Relaxed crystal structures

CdGeSbAs (Cc), relaxed in r2SCAN+rVV10:
{"group": "Cc", "cell": {"a": 8.727, "b": 8.722, "c": 7.231, "beta": 125.91}, "sites": [["Cd", "4a", 0, 0.1366, 0], ["Ge", "4a", 0.0252, 0.3862, 0.4999], ["Sb", "4a", 0.1529, 0.1359, 0.751], ["As", "4a", 0.1282, 0.3881, 0.2492]]}

CdSnBiAs (Cc), relaxed in r2SCAN+rVV10:
{"group": "Cc", "cell": {"a": 9.07, "b": 9.112, "c": 7.647, "beta": 125.18}, "sites": [["Cd", "4a", 0, 0.1612, 0], ["Sn", "4a", 0.0327, 0.3801, 0.508], ["Bi", "4a", 0.1419, 0.1103, 0.7513], ["As", "4a", 0.1477, 0.386, 0.2599]]}

CdPbSbAs (Cc), relaxed in r2SCAN+rVV10:
{"group": "Cc", "cell": {"a": 9.047, "b": 9.048, "c": 7.781, "beta": 125.01}, "sites": [["Cd", "4a", 0, 0.1402, 0], ["Pb", "4a", 0.0243, 0.3828, 0.501], ["Sb", "4a", 0.1333, 0.1164, 0.7515], ["As", "4a", 0.1438, 0.3717, 0.2497]]}
